Relaxed structures from a DFT study of one He atom in amorphous sp²-bonded BN

They can include metastable forms, forms that only their symmetry keeps from distorting, and reference structures, such as a clean host or a free molecule. Many lattices were held, and may come from another functional. Learned potentials proposed many of the starting structures, and made any amorphous part.

A cell of the film with one added He (66 B, 1 He and 66 N atoms), relaxed in r2SCAN+rVV10:
133
Lattice="10.8452 0.2062 -0.0122 0.2051 10.6247 0.0853 -0.0116 0.0853 10.9186" pbc="T T T"
N 4.733 0.264 0.107
N 6.767 1.633 0.143
B 10.403 2.668 0.258
N 2.49 3.754 0.272
B 3.384 4.907 0.373
N 10.798 1.312 0.634
B 1.032 7.73 0.613
B 1.38 1.158 0.925
N 10.565 7.463 0.895
B 10.133 10.77 0.95
N 8.863 4.984 1.045
B 5.658 5.645 0.995
B 3.198 8.921 1.138
N 0.096 3.503 1.17
N 4.451 4.924 1.335
B 1.488 3.706 1.375
B 6.951 1.244 1.53
N 1.989 8.221 1.611
B 5.004 10.542 1.562
B 10.014 4.582 1.831
B 8.107 6.014 1.79
N 6.67 5.944 2.003
N 4.088 9.555 2.082
N 1.988 1.222 2.236
B 10.034 7.622 2.211
N 5.804 0.65 2.263
N 8.117 1.718 2.311
N 9.739 10.367 2.335
B 2.868 2.402 2.501
B 4.539 4.1 2.535
N 2.134 3.711 2.64
N 4.243 2.622 2.662
N 8.863 6.929 2.67
B 5.433 1.839 2.97
B 1.526 7.902 2.993
B 8.908 0.749 3.054
N 10.24 4.971 3.232
N 10.921 8.31 3.168
B 10.735 9.721 3.19
B 1.755 0.407 3.412
B 7.766 2.645 3.36
B 6.252 5.739 3.406
N 5.323 4.654 3.584
B 3.933 9.682 3.552
B 9.526 6.134 3.718
N 6.402 2.543 3.786
B 1.717 3.95 4.005
N 0.726 10.423 4.042
N 3.013 0.125 4.095
B 10.177 3.732 4.072
N 2.268 7.34 4.062
N 8.828 3.226 4.237
He 7.492 9.203 4.247
B 3.688 7.453 4.446
N 4.447 8.693 4.438
B 5.768 3.631 4.512
N 9.109 0.84 4.559
N 0.651 3.101 4.623
N 2.451 4.97 4.665
N 6.75 6.372 4.658
B 10.487 0.647 4.941
B 1.7 6.219 4.872
N 9.329 6.342 5.142
B 8.647 2.113 5.231
N 4.319 6.416 5.176
B 3.267 0.544 5.446
B 7.944 6.003 5.411
B 1.172 2.062 5.482
B 5.655 6.902 5.468
B 3.473 5.347 5.612
N 2.605 1.805 5.824
B 4.85 9.072 5.808
N 5.75 3.625 5.953
N 0.193 1.176 6.127
N 0.885 6.132 6.089
B 10.3 6.225 6.221
B 7.201 3.788 6.317
N 8.004 2.518 6.436
N 5.67 8.046 6.443
N 4.387 10.367 6.362
N 7.707 5.098 6.555
B 5.237 2.475 6.717
N 3.156 5.231 7.036
N 5.971 1.255 7.052
B 1.784 5.704 7.233
B 2.785 2.067 7.277
B 4.982 0.2 7.443
B 7.31 1.684 7.436
B 0.366 1.263 7.547
N 4.058 2.608 7.629
N 9.763 5.977 7.562
B 8.376 5.584 7.729
B 4.279 5.526 7.927
B 5.57 7.743 7.877
N 1.681 1.661 8.124
N 4.545 6.901 8.442
N 10.175 1.234 8.581
N 5.236 4.587 8.552
N 1.241 5.857 8.562
B 10.65 5.964 8.682
N 7.784 1.797 8.782
B 4.615 3.299 8.808
N 6.661 8.209 8.759
N 5.155 10.152 8.815
N 7.55 5.882 8.91
B 9.168 2.208 9.108
B 6.485 9.545 9.177
B 6.241 5.451 9.33
B 7.654 7.341 9.317
B 1.736 0.969 9.412
N 1.328 10.231 9.532
B 10.747 10.794 9.572
B 1.948 6.52 9.662
B 7.323 1.033 9.928
B 4.462 6.57 9.896
N 7.529 10.175 9.911
N 10.063 5.813 10.003
B 2.032 9.067 9.956
N 4.455 2.645 10.112
N 9.521 3.23 10.123
N 1.34 7.78 10.091
N 8.712 7.943 10.114
B 4.386 10.111 10.117
B 8.684 9.402 10.259
N 3.188 6.079 10.352
N 5.71 6.18 10.524
B 3.045 2.67 10.625
B 9.363 4.716 10.572
B 9.79 7.115 10.638
N 3.372 9.187 10.582
N 9.846 10.209 10.636
N 2.198 1.494 10.657
B 5.294 1.627 10.687

A cell of the film with one added He (66 B, 1 He and 66 N atoms), relaxed in r2SCAN+rVV10:
133
Lattice="10.8452 0.2062 -0.0122 0.2051 10.6247 0.0853 -0.0116 0.0853 10.9186" pbc="T T T"
N 4.724 0.259 0.114
N 6.776 1.568 0.154
B 10.411 2.683 0.258
N 2.507 3.767 0.263
B 3.39 4.931 0.357
N 10.804 1.328 0.635
B 1.027 7.74 0.605
B 1.388 1.175 0.924
N 10.56 7.478 0.89
B 10.14 10.782 0.949
N 8.882 5.007 1.048
B 5.653 5.697 0.983
B 3.195 8.92 1.133
N 0.109 3.524 1.162
N 4.457 4.955 1.321
B 1.501 3.725 1.364
B 6.949 1.212 1.542
N 1.987 8.219 1.603
B 4.992 10.542 1.569
B 10.03 4.602 1.831
B 8.114 6.034 1.785
N 6.674 5.975 1.986
N 4.075 9.555 2.083
N 1.995 1.241 2.235
B 10.036 7.638 2.209
N 5.788 0.648 2.277
N 8.111 1.706 2.318
N 9.75 10.374 2.334
B 2.874 2.424 2.493
B 4.55 4.123 2.517
N 4.25 2.646 2.642
N 2.14 3.732 2.632
N 8.867 6.944 2.672
B 5.43 1.854 2.962
B 1.529 7.905 2.987
B 8.911 0.746 3.059
N 10.249 4.984 3.234
N 10.927 8.319 3.166
B 10.747 9.731 3.189
B 1.761 0.426 3.411
B 7.764 2.645 3.357
B 6.259 5.762 3.391
N 5.334 4.673 3.568
B 3.927 9.69 3.552
B 9.532 6.147 3.717
N 6.4 2.558 3.779
B 1.721 3.964 3.997
N 0.733 10.436 4.042
N 3.019 0.142 4.093
B 10.181 3.74 4.066
N 2.271 7.349 4.058
N 8.833 3.229 4.228
B 3.69 7.461 4.443
N 4.444 8.704 4.436
B 5.769 3.65 4.501
N 9.111 0.84 4.564
N 0.657 3.108 4.615
N 6.755 6.394 4.644
N 2.453 4.98 4.663
B 10.493 0.657 4.942
B 1.7 6.229 4.867
N 9.329 6.355 5.138
B 8.65 2.121 5.227
N 4.324 6.425 5.173
B 3.274 0.56 5.445
B 7.943 6.02 5.403
B 1.178 2.075 5.479
B 5.658 6.916 5.457
B 3.474 5.358 5.61
N 2.611 1.82 5.825
B 4.856 9.087 5.801
N 5.746 3.642 5.943
N 0.198 1.191 6.125
N 0.883 6.143 6.083
B 10.298 6.236 6.217
B 7.199 3.805 6.307
N 8.004 2.535 6.429
N 5.678 8.06 6.43
N 4.394 10.381 6.358
N 7.701 5.116 6.546
B 5.236 2.494 6.713
N 3.153 5.244 7.033
N 5.973 1.275 7.051
B 1.78 5.715 7.227
B 2.789 2.086 7.278
B 4.984 0.218 7.442
B 7.31 1.708 7.434
B 0.369 1.281 7.546
N 4.062 2.627 7.632
N 9.759 5.988 7.556
B 8.368 5.603 7.723
B 4.271 5.544 7.926
B 5.574 7.758 7.862
N 1.683 1.68 8.124
N 4.542 6.924 8.428
N 10.175 1.253 8.58
N 5.226 4.611 8.561
N 1.236 5.869 8.554
B 10.647 5.976 8.674
N 6.664 8.228 8.738
N 7.781 1.83 8.783
B 4.625 3.312 8.814
N 5.158 10.174 8.815
N 7.542 5.91 8.897
B 9.17 2.229 9.108
B 6.492 9.562 9.156
B 6.224 5.502 9.319
B 7.659 7.364 9.297
B 1.742 0.986 9.411
N 1.332 10.249 9.529
B 10.751 10.815 9.571
B 1.941 6.535 9.653
B 7.338 1.033 9.917
B 4.451 6.617 9.888
B 2.029 9.079 9.95
N 7.553 10.185 9.868
N 10.064 5.829 9.997
N 4.479 2.644 10.115
N 9.525 3.246 10.126
N 1.33 7.796 10.081
N 8.72 7.959 10.096
B 4.387 10.112 10.115
B 8.698 9.415 10.239
N 3.182 6.102 10.339
N 5.699 6.244 10.516
B 3.065 2.679 10.626
B 9.379 4.733 10.575
B 9.791 7.131 10.63
N 3.371 9.186 10.574
N 9.853 10.224 10.633
N 2.208 1.507 10.657
B 5.303 1.61 10.687
He 6.894 3.976 10.764

A cell of the film with one added He (66 B, 1 He and 66 N atoms), relaxed in r2SCAN+rVV10:
133
Lattice="10.8452 0.2062 -0.0122 0.2051 10.6247 0.0853 -0.0116 0.0853 10.9186" pbc="T T T"
N 4.733 0.241 0.088
N 6.771 1.604 0.125
B 10.406 2.642 0.238
N 2.493 3.733 0.255
B 3.386 4.887 0.355
N 10.799 1.287 0.618
B 1.036 7.705 0.593
B 1.381 1.138 0.909
N 10.569 7.438 0.875
B 10.135 10.744 0.932
N 8.868 4.957 1.025
B 5.663 5.619 0.978
N 0.099 3.477 1.149
B 3.199 8.9 1.12
N 4.452 4.905 1.32
B 1.489 3.686 1.355
B 6.948 1.22 1.513
B 4.994 10.53 1.545
N 1.992 8.195 1.591
He 6.94 8.697 1.637
B 10.017 4.554 1.811
B 8.113 5.985 1.772
N 6.677 5.911 1.985
N 4.081 9.541 2.065
N 5.794 0.638 2.245
N 1.988 1.205 2.22
B 10.038 7.597 2.192
N 8.114 1.688 2.296
N 9.739 10.339 2.316
B 2.865 2.387 2.487
B 4.536 4.085 2.523
N 2.131 3.696 2.622
N 4.238 2.609 2.654
N 8.868 6.902 2.651
B 8.904 0.717 3.038
B 5.43 1.827 2.953
B 1.53 7.879 2.974
N 10.925 8.285 3.148
N 10.241 4.943 3.213
B 10.738 9.696 3.17
B 7.767 2.62 3.343
B 1.755 0.388 3.395
B 6.256 5.717 3.388
B 3.933 9.664 3.535
N 5.322 4.638 3.57
B 9.531 6.107 3.699
N 6.403 2.529 3.766
B 1.718 3.933 3.988
N 2.272 7.326 4.046
N 0.725 10.401 4.023
N 3.011 0.104 4.079
B 10.179 3.705 4.054
N 8.833 3.196 4.218
B 3.693 7.437 4.428
N 4.454 8.676 4.417
N 9.104 0.805 4.544
B 5.769 3.614 4.495
N 0.655 3.08 4.608
N 2.454 4.954 4.644
N 6.756 6.356 4.638
B 10.486 0.621 4.923
B 1.704 6.203 4.854
N 9.334 6.316 5.122
B 8.648 2.084 5.213
N 4.324 6.4 5.158
B 3.267 0.523 5.431
B 7.948 5.981 5.391
B 5.66 6.885 5.448
B 1.173 2.041 5.465
B 3.477 5.329 5.591
N 2.606 1.784 5.809
B 4.856 9.054 5.788
N 5.75 3.604 5.936
N 0.193 1.154 6.107
N 0.89 6.113 6.071
B 10.304 6.201 6.201
B 7.202 3.765 6.298
N 4.388 10.345 6.345
N 8.005 2.494 6.416
N 5.676 8.028 6.424
N 7.71 5.076 6.534
B 5.237 2.455 6.7
N 5.971 1.234 7.035
N 3.161 5.209 7.016
B 1.789 5.682 7.213
B 2.785 2.046 7.261
B 4.983 0.178 7.426
B 7.311 1.663 7.417
B 0.367 1.24 7.528
N 9.768 5.95 7.542
N 4.059 2.587 7.613
B 8.38 5.559 7.709
B 4.284 5.503 7.907
B 5.574 7.721 7.857
N 1.681 1.639 8.106
N 4.551 6.877 8.422
N 5.24 4.563 8.533
N 1.246 5.833 8.542
N 10.175 1.208 8.562
B 10.655 5.938 8.662
N 6.665 8.184 8.739
N 7.785 1.779 8.763
B 4.618 3.277 8.792
N 5.159 10.128 8.797
N 7.554 5.857 8.89
B 9.171 2.185 9.087
B 6.49 9.522 9.154
B 6.245 5.427 9.311
B 7.659 7.317 9.294
B 1.738 0.947 9.395
N 1.332 10.209 9.514
B 1.953 6.496 9.642
B 10.751 10.771 9.554
B 7.327 1.01 9.907
B 4.467 6.546 9.877
B 2.035 9.044 9.937
N 7.538 10.153 9.881
N 10.067 5.788 9.984
N 4.458 2.624 10.097
N 9.525 3.206 10.102
N 1.343 7.756 10.071
N 8.72 7.92 10.089
B 4.39 10.086 10.097
B 8.691 9.378 10.232
N 3.192 6.057 10.332
N 5.715 6.154 10.507
N 2.199 1.473 10.64
B 3.048 2.648 10.609
B 9.368 4.691 10.552
B 9.796 7.091 10.617
N 3.375 9.163 10.563
N 9.851 10.184 10.617
B 5.296 1.603 10.667

A cell of the film with one added He (66 B, 1 He and 66 N atoms), relaxed in r2SCAN+rVV10:
133
Lattice="11.0227 0.1181 -0.1076 0.1156 10.664 0.1568 -0.1071 0.159 11.0106" pbc="T T T"
N 5.852 4.465 0.102
B 5.758 10.056 0.143
N 8.48 4.002 0.313
B 9.574 4.968 0.305
B 2.414 0.985 0.431
N 10.808 2.897 0.361
B 9.259 2.776 0.46
N 3.349 4.382 0.535
N 8.215 7.708 0.542
N 8.65 1.455 0.616
B 7.132 4.531 0.807
B 4.66 4.974 0.814
N 2.159 2.297 0.964
B 10.267 9.4 1.038
B 7.796 9.012 1.078
B 3.562 9.572 1.213
N 6.391 9.4 1.26
B 0.75 2.157 1.35
N 8.902 9.793 1.385
B 2.771 3.497 1.516
N 9.716 5.821 1.501
B 8.826 7.03 1.625
N 2.53 10.527 1.566
B 8.867 0.483 1.702
N 4.819 6.057 1.703
N 4.127 8.428 1.931
N 7.175 5.311 2.01
N 0.364 9.451 2.046
B 5.582 8.518 2.075
B 6.128 6.283 2.234
B 3.829 7.011 2.24
B 1.198 10.611 2.186
N 0.487 1.251 2.429
B 10.974 5.877 2.37
B 8.494 5.572 2.721
N 0.52 7.026 2.809
B 11.071 8.55 2.895
N 2.716 3.702 2.993
N 0.262 4.424 3.041
N 8.634 7.078 3.03
N 6.263 7.561 2.965
N 9.312 0.545 3.089
B 10.383 1.514 3.246
N 2.951 6.551 3.273
B 10.093 3.894 3.516
B 1.714 7.14 3.648
B 1.479 3.849 3.694
N 8.858 4.568 3.71
B 7.523 7.644 3.711
B 3.686 3.726 4.082
N 10.274 2.593 4.199
N 10.474 8.97 4.162
B 9.563 10.096 4.267
B 3.767 6.136 4.419
N 4.481 4.885 4.474
N 1.563 7.84 4.879
N 3.584 2.695 5.129
B 8.714 4.85 5.137
N 7.596 7.984 5.142
N 1.355 3.522 5.158
B 0.2 8.16 5.297
He 1.467 0.294 5.384
B 0.057 2.991 5.417
N 8.798 10.207 5.508
B 5.344 4.635 5.623
N 3.745 6.984 5.585
B 4.806 2.273 5.732
N 5.851 3.258 5.733
N 9.248 6.125 5.665
B 7.688 9.318 5.756
B 2.596 7.786 5.866
B 7.188 2.846 5.984
B 2.501 3.049 6.001
N 8.187 3.884 6.049
B 8.1 6.988 6.054
N 7.417 1.437 6.23
B 8.67 0.701 6.262
N 4.922 0.945 6.328
B 6.294 0.497 6.351
N 10.965 7.83 6.533
N 10.507 3.173 6.627
N 5.579 5.682 6.59
B 10.257 6.529 6.649
B 4.778 6.9 6.572
N 6.684 9.753 6.691
B 9.223 3.647 7.033
N 2.375 8.398 7.19
N 9.767 0.852 7.258
B 10.683 1.958 7.405
N 7.539 6.784 7.438
N 2.683 3.053 7.469
N 4.861 8.081 7.475
B 6.636 5.644 7.625
B 1.022 8.071 7.631
B 4.362 0.713 7.671
B 6.145 8.787 7.673
B 3.677 8.878 7.742
N 10.513 5.903 7.923
B 3.935 3.072 8.324
N 3.868 10.224 8.42
N 0.695 1.882 8.46
B 1.61 3.023 8.497
N 9.012 3.871 8.451
N 4.731 1.874 8.58
B 7.93 7.605 8.595
N 6.603 4.671 8.744
B 9.876 10.851 8.721
B 9.918 4.932 8.8
B 10.495 7.04 8.841
N 7.047 8.731 8.862
B 7.638 3.676 8.982
N 0.555 7.912 9.016
B 1.024 0.749 9.244
N 4.1 4.194 9.243
B 5.977 1.644 9.308
N 9.143 7.4 9.322
B 7.44 10.04 9.398
N 0.158 10.383 9.44
N 7.192 2.369 9.481
N 8.643 10.74 9.47
N 1.598 3.834 9.7
B 5.468 4.468 9.69
B 3.492 10.568 9.849
B 0.165 8.986 9.879
N 6.366 0.309 10.017
N 2.26 0.712 10.03
B 2.943 4.231 10.151
N 10.422 5.144 10.211
B 7.874 1.213 10.25
B 0.312 3.902 10.519
B 9.188 8.028 10.579
N 10.36 8.754 10.903
N 4.244 10.128 11.012

A cell of the film with one added He (66 B, 1 He and 66 N atoms), relaxed in r2SCAN+rVV10:
133
Lattice="11.0227 0.1181 -0.1076 0.1156 10.664 0.1568 -0.1071 0.159 11.0106" pbc="T T T"
N 5.841 4.478 0.116
B 5.748 10.069 0.156
N 8.469 4.015 0.327
B 9.563 4.98 0.319
B 2.403 0.998 0.446
N 10.797 2.91 0.377
B 9.248 2.789 0.474
N 8.638 1.467 0.628
N 3.339 4.394 0.551
N 8.206 7.72 0.555
B 7.121 4.545 0.821
B 4.649 4.986 0.83
N 2.147 2.309 0.979
B 10.257 9.413 1.05
B 7.786 9.024 1.09
B 3.552 9.585 1.227
N 6.382 9.412 1.273
B 0.738 2.17 1.366
N 8.893 9.806 1.397
B 2.76 3.51 1.532
N 9.706 5.833 1.515
B 8.816 7.043 1.638
N 2.519 10.54 1.58
B 8.856 0.496 1.714
N 4.808 6.069 1.718
N 4.117 8.441 1.944
N 7.165 5.324 2.024
B 5.572 8.53 2.087
N 0.354 9.463 2.059
B 6.118 6.296 2.248
B 1.187 10.624 2.2
B 3.818 7.024 2.254
N 0.477 1.263 2.445
B 10.962 5.889 2.385
He 5.436 1.822 2.456
B 8.483 5.586 2.735
N 0.509 7.039 2.824
B 11.06 8.563 2.908
N 2.703 3.715 3.008
N 8.624 7.091 3.043
N 6.253 7.574 2.978
N 9.299 0.558 3.101
N 0.251 4.436 3.056
B 10.371 1.526 3.26
N 2.94 6.564 3.286
B 10.081 3.907 3.53
B 1.466 3.861 3.708
N 8.846 4.582 3.724
B 1.703 7.155 3.661
B 7.512 7.657 3.724
B 3.673 3.737 4.097
N 10.26 2.605 4.213
N 10.463 8.986 4.175
B 9.551 10.109 4.28
B 3.754 6.149 4.434
N 4.466 4.897 4.491
N 1.554 7.859 4.89
N 3.572 2.704 5.144
N 1.342 3.533 5.173
B 8.702 4.863 5.151
N 7.585 7.997 5.155
B 0.191 8.176 5.31
B 0.043 3.003 5.431
N 8.786 10.22 5.521
B 5.331 4.648 5.638
N 3.734 6.999 5.599
B 4.793 2.285 5.746
N 5.839 3.27 5.747
N 9.236 6.138 5.679
B 7.676 9.331 5.769
B 2.586 7.804 5.877
B 7.175 2.859 5.997
B 2.488 3.059 6.015
N 8.174 3.897 6.062
B 8.088 7.002 6.068
N 7.405 1.45 6.244
B 8.659 0.714 6.274
N 4.911 0.958 6.344
B 6.283 0.51 6.366
N 10.956 7.842 6.544
N 10.494 3.186 6.641
N 5.566 5.695 6.605
B 4.766 6.914 6.586
B 10.247 6.542 6.662
N 6.673 9.765 6.705
B 9.211 3.66 7.047
N 2.364 8.416 7.201
N 9.757 0.863 7.27
B 10.672 1.971 7.418
N 2.672 3.067 7.484
N 7.526 6.798 7.451
N 4.849 8.095 7.489
B 6.623 5.658 7.639
B 1.011 8.087 7.642
B 4.35 0.727 7.686
B 6.134 8.8 7.687
B 3.666 8.893 7.756
N 10.503 5.916 7.937
B 3.923 3.086 8.339
N 3.857 10.237 8.435
N 0.683 1.896 8.474
B 1.599 3.037 8.512
N 9 3.885 8.464
N 4.719 1.888 8.594
B 7.919 7.619 8.609
B 9.865 10.864 8.734
N 6.591 4.685 8.758
B 9.908 4.946 8.813
B 10.484 7.055 8.852
N 7.036 8.744 8.877
B 7.627 3.69 8.996
N 0.544 7.927 9.027
B 1.013 0.763 9.258
B 5.966 1.658 9.322
N 4.089 4.208 9.258
N 9.133 7.414 9.334
B 7.429 10.054 9.411
N 7.181 2.383 9.494
N 0.147 10.398 9.454
N 8.631 10.754 9.482
N 1.587 3.846 9.716
B 5.456 4.481 9.704
B 0.155 9 9.892
B 3.481 10.581 9.863
N 6.355 0.323 10.03
N 2.249 0.726 10.044
B 2.932 4.244 10.167
N 10.411 5.157 10.225
B 7.863 1.227 10.263
B 0.301 3.915 10.534
B 9.179 8.04 10.592
N 10.351 8.766 10.916
N 4.234 10.142 11.027

A cell of the film with one added He (66 B, 1 He and 66 N atoms), relaxed in r2SCAN+rVV10:
133
Lattice="11.0227 0.1181 -0.1076 0.1156 10.664 0.1568 -0.1071 0.159 11.0106" pbc="T T T"
N 5.861 4.443 0.105
B 5.767 10.035 0.145
N 8.489 3.98 0.315
B 9.583 4.946 0.308
B 2.423 0.963 0.434
N 10.817 2.875 0.364
B 9.268 2.754 0.463
N 3.358 4.36 0.538
N 8.224 7.685 0.545
N 8.658 1.432 0.618
B 7.141 4.509 0.81
B 4.668 4.952 0.817
N 2.167 2.275 0.966
B 10.276 9.378 1.04
B 7.805 8.989 1.081
B 3.571 9.55 1.216
N 6.4 9.378 1.262
B 0.758 2.135 1.353
N 8.911 9.771 1.387
B 2.78 3.475 1.519
N 9.725 5.798 1.504
B 8.835 7.007 1.628
N 2.538 10.505 1.568
B 8.876 0.461 1.704
N 4.827 6.035 1.706
N 4.136 8.406 1.933
N 7.184 5.288 2.012
N 0.372 9.428 2.048
B 5.591 8.496 2.077
B 6.137 6.261 2.237
B 3.837 6.989 2.243
B 1.206 10.589 2.188
N 0.496 1.228 2.431
B 10.982 5.854 2.373
B 8.502 5.549 2.724
N 0.529 7.004 2.812
B 11.079 8.527 2.897
N 2.724 3.68 2.996
N 0.271 4.401 3.044
N 8.643 7.055 3.033
N 6.272 7.539 2.967
N 9.32 0.523 3.091
B 10.392 1.491 3.248
N 2.96 6.529 3.275
B 10.102 3.871 3.519
B 1.487 3.826 3.696
N 8.866 4.545 3.713
B 1.723 7.12 3.65
B 7.532 7.621 3.714
B 3.695 3.704 4.085
N 10.282 2.57 4.202
N 10.482 8.948 4.164
B 9.571 10.074 4.269
B 3.776 6.116 4.422
N 4.488 4.864 4.478
N 1.573 7.823 4.88
N 3.592 2.672 5.131
B 8.722 4.827 5.14
N 7.604 7.962 5.144
N 1.363 3.499 5.161
B 0.21 8.14 5.299
He 1.521 0.25 5.351
B 0.065 2.969 5.42
N 8.806 10.185 5.511
B 5.351 4.614 5.627
N 3.756 6.966 5.587
B 4.813 2.251 5.735
N 5.859 3.236 5.738
N 9.255 6.102 5.668
B 7.696 9.296 5.758
B 2.606 7.768 5.867
B 7.195 2.823 5.988
B 2.51 3.027 6.004
N 8.194 3.861 6.051
B 8.108 6.966 6.057
N 7.424 1.414 6.233
B 8.677 0.679 6.264
N 4.929 0.923 6.331
B 6.301 0.475 6.354
N 10.976 7.807 6.534
N 10.515 3.153 6.63
N 5.586 5.66 6.594
B 4.787 6.88 6.574
B 10.266 6.506 6.651
N 6.692 9.73 6.694
B 9.231 3.625 7.036
N 2.384 8.377 7.192
N 9.775 0.83 7.26
B 10.691 1.937 7.407
N 7.546 6.763 7.441
N 2.692 3.032 7.472
N 4.869 8.06 7.479
B 6.643 5.623 7.629
B 1.031 8.049 7.632
B 4.369 0.692 7.674
B 6.153 8.765 7.676
B 3.685 8.857 7.745
N 10.522 5.881 7.926
B 3.943 3.05 8.327
N 3.876 10.202 8.423
N 0.703 1.861 8.462
B 1.619 3.002 8.499
N 9.02 3.85 8.453
N 4.739 1.852 8.582
B 7.939 7.583 8.598
N 6.611 4.649 8.747
B 9.884 10.83 8.723
B 9.927 4.911 8.802
B 10.503 7.019 8.843
N 7.056 8.709 8.866
B 7.646 3.654 8.985
N 0.563 7.891 9.017
B 1.032 0.728 9.246
N 4.109 4.173 9.246
B 5.986 1.622 9.311
N 9.152 7.378 9.325
B 7.448 10.019 9.4
N 0.166 10.362 9.442
N 7.2 2.347 9.483
N 8.651 10.719 9.471
N 1.607 3.812 9.703
B 5.476 4.446 9.693
B 0.174 8.965 9.881
B 3.5 10.546 9.851
N 6.374 0.288 10.019
N 2.268 0.69 10.033
B 2.951 4.209 10.154
N 10.431 5.122 10.214
B 7.883 1.192 10.252
B 0.32 3.88 10.522
B 9.197 8.005 10.582
N 10.369 8.732 10.905
N 4.253 10.106 11.015

A cell of the film with one added He (66 B, 1 He and 66 N atoms), relaxed in r2SCAN+rVV10:
133
Lattice="11.0227 0.1181 -0.1076 0.1156 10.664 0.1568 -0.1071 0.159 11.0106" pbc="T T T"
N 5.826 4.48 0.121
B 5.726 10.078 0.147
N 8.457 4.021 0.315
B 9.552 4.986 0.306
B 2.385 0.999 0.446
N 10.784 2.918 0.368
B 9.235 2.795 0.464
N 8.19 7.728 0.546
N 8.625 1.474 0.617
N 3.325 4.399 0.555
B 7.113 4.552 0.813
B 4.636 4.988 0.838
N 2.134 2.313 0.972
B 10.237 9.421 1.039
B 7.768 9.032 1.08
B 3.536 9.588 1.231
N 6.364 9.423 1.261
B 0.725 2.175 1.356
N 8.874 9.814 1.389
B 2.75 3.508 1.531
N 9.7 5.84 1.502
B 8.81 7.053 1.625
N 2.505 10.543 1.584
B 8.839 0.505 1.705
N 4.8 6.07 1.731
N 4.106 8.443 1.946
N 7.167 5.339 2.008
N 0.334 9.47 2.046
B 5.562 8.541 2.079
B 6.119 6.313 2.229
B 1.169 10.628 2.193
B 3.81 7.027 2.267
N 0.46 1.267 2.432
B 10.96 5.898 2.37
B 8.492 5.593 2.718
N 0.498 7.05 2.817
B 11.041 8.572 2.898
N 2.695 3.706 3.006
N 0.253 4.445 3.037
N 8.626 7.101 3.031
N 6.257 7.591 2.959
N 9.281 0.571 3.092
B 10.357 1.534 3.25
N 2.924 6.566 3.293
B 10.088 3.915 3.512
B 1.46 3.87 3.701
N 8.856 4.584 3.709
B 1.688 7.169 3.657
B 7.518 7.678 3.707
B 3.64 3.715 4.115
N 10.261 2.614 4.201
N 10.441 8.997 4.163
B 9.532 10.123 4.27
He 6.735 5.579 4.43
B 3.712 6.146 4.458
N 4.386 4.88 4.557
N 1.535 7.884 4.88
N 3.539 2.658 5.138
B 8.698 4.851 5.139
N 7.581 8.004 5.144
N 1.332 3.551 5.17
B 0.17 8.191 5.299
B 0.033 3.015 5.423
N 8.768 10.235 5.511
N 3.704 7.016 5.608
B 5.24 4.633 5.716
N 9.213 6.132 5.676
B 4.758 2.262 5.761
N 5.783 3.27 5.807
B 7.667 9.335 5.763
B 2.562 7.83 5.872
B 7.133 2.864 6.016
B 2.469 3.051 6.013
N 8.141 3.897 6.05
B 8.071 7.006 6.063
N 7.374 1.452 6.243
B 8.634 0.728 6.266
N 4.886 0.935 6.349
B 6.261 0.5 6.368
N 10.934 7.849 6.53
N 10.475 3.2 6.63
B 10.23 6.546 6.649
B 4.72 6.923 6.61
N 5.495 5.692 6.662
N 6.662 9.757 6.702
B 9.186 3.665 7.032
N 2.335 8.438 7.195
N 9.732 0.881 7.263
B 10.652 1.986 7.41
N 7.489 6.808 7.44
N 2.657 3.074 7.481
N 4.818 8.11 7.499
B 0.985 8.099 7.631
B 4.329 0.724 7.694
B 6.585 5.665 7.655
B 6.115 8.795 7.684
B 3.636 8.908 7.76
N 10.487 5.923 7.925
B 3.907 3.088 8.339
N 3.825 10.244 8.444
N 0.665 1.908 8.467
B 1.584 3.046 8.508
N 8.98 3.893 8.45
N 4.7 1.89 8.594
B 7.896 7.624 8.601
B 9.842 10.875 8.723
N 6.577 4.693 8.769
B 9.892 4.951 8.799
B 10.464 7.061 8.84
N 7.014 8.746 8.878
B 7.612 3.696 8.994
N 0.519 7.937 9.015
B 0.989 0.773 9.252
B 5.949 1.663 9.317
N 4.075 4.207 9.263
N 9.112 7.416 9.323
B 7.407 10.058 9.406
N 0.123 10.407 9.441
N 7.165 2.387 9.487
N 8.61 10.759 9.472
N 1.575 3.853 9.714
B 5.44 4.482 9.71
B 0.132 9.01 9.879
B 3.452 10.585 9.868
N 6.333 0.328 10.021
N 2.219 0.726 10.047
B 2.919 4.247 10.17
N 10.396 5.161 10.211
B 7.849 1.233 10.253
B 0.286 3.922 10.526
B 9.159 8.047 10.579
N 10.329 8.776 10.903
N 4.212 10.148 11.028
